Relaxed point defects in Y4AgSi3As2 (R-3m)

Each is one defect in a periodic cell, named by the atoms that it adds and removes. Nearby atoms may have rearranged, and its site needn't be the most stable one. Unless it was free, the lattice is the bulk crystal's, which may come from another functional.

One Y vacancy (Ag8As16Si24Y31), relaxed in r2SCAN:
79
Lattice="-8.1828 -4.7243 7.5455 0 9.4487 7.5455 -8.1828 4.7243 -7.5455" pbc="T T T"
Y -8.149 4.738 -5.424
As -12.276 2.363 -3.754
As -8.189 2.363 -3.772
As -10.215 5.903 -3.783
Y -6.133 3.538 -2.152
Y -8.139 7.1 -2.214
Y -10.228 3.557 -2.139
Si -14.379 1.142 -0.189
Si -2.004 1.149 -0.22
Si -10.197 1.163 -0.162
Si -6.177 1.159 -0.199
Si -12.27 4.795 -0.189
Si -4.087 4.772 -0.199
Si -10.271 8.25 -0.201
Si -6.093 8.242 -0.209
Si -8.188 11.856 -0.201
Ag -8.179 4.729 -0.095
Ag -12.298 2.376 0.074
Ag -4.082 2.358 0.109
Ag -8.182 9.448 0.087
Si -8.185 2.316 0.196
Si -10.264 5.936 0.163
Si -6.09 5.93 0.197
Y -8.187 0.002 2.12
Y -6.132 3.541 2.145
Y -12.269 7.051 2.121
Y -8.181 7.092 2.14
Y -4.092 7.087 2.113
Y -10.226 10.629 2.148
Y -6.141 10.625 2.14
Y -12.31 0.002 2.165
Y -4.091 0 2.153
Y -10.248 3.573 2.165
Y -2.033 3.551 2.163
As -8.18 -2.357 3.77
As -14.306 1.164 3.769
As -10.234 1.184 3.77
As -6.14 1.176 3.77
As -12.252 4.721 3.769
As -8.173 4.727 3.767
As -4.1 4.723 3.767
As -0.023 4.738 3.772
As -14.311 8.257 3.763
As -10.233 8.272 3.774
As -6.143 8.271 3.771
As -4.089 11.801 3.767
Y -14.309 5.86 5.331
Y -10.222 -1.187 5.404
Y -6.147 -1.175 5.424
Y -12.289 2.371 5.387
Y -8.174 2.36 5.404
Y -4.092 2.357 5.423
Y -10.222 5.904 5.393
Y -6.133 5.913 5.397
Y -2.065 5.916 5.384
Y -12.286 9.442 5.406
Y -4.096 9.441 5.397
Y -8.191 9.453 5.433
Si -10.268 3.515 7.346
Si -6.088 3.523 7.325
Si -8.184 7.132 7.346
Ag -4.091 7.086 7.443
Ag -8.17 -0.008 7.503
Ag -12.277 7.081 7.451
Si -8.184 -2.421 7.738
Si -10.267 1.203 7.745
Si -6.087 1.212 7.738
Si -12.272 4.671 7.742
Ag -8.175 4.719 7.655
Si -4.096 4.677 7.737
Si -14.364 8.284 7.709
Si -10.19 8.292 7.742
Si -6.18 8.292 7.748
Si -2.007 8.295 7.737
Y -8.183 2.347 9.709
Y -10.224 5.902 9.69
Y -6.137 5.905 9.698
As -10.232 3.551 11.313
Y -8.178 4.728 12.968
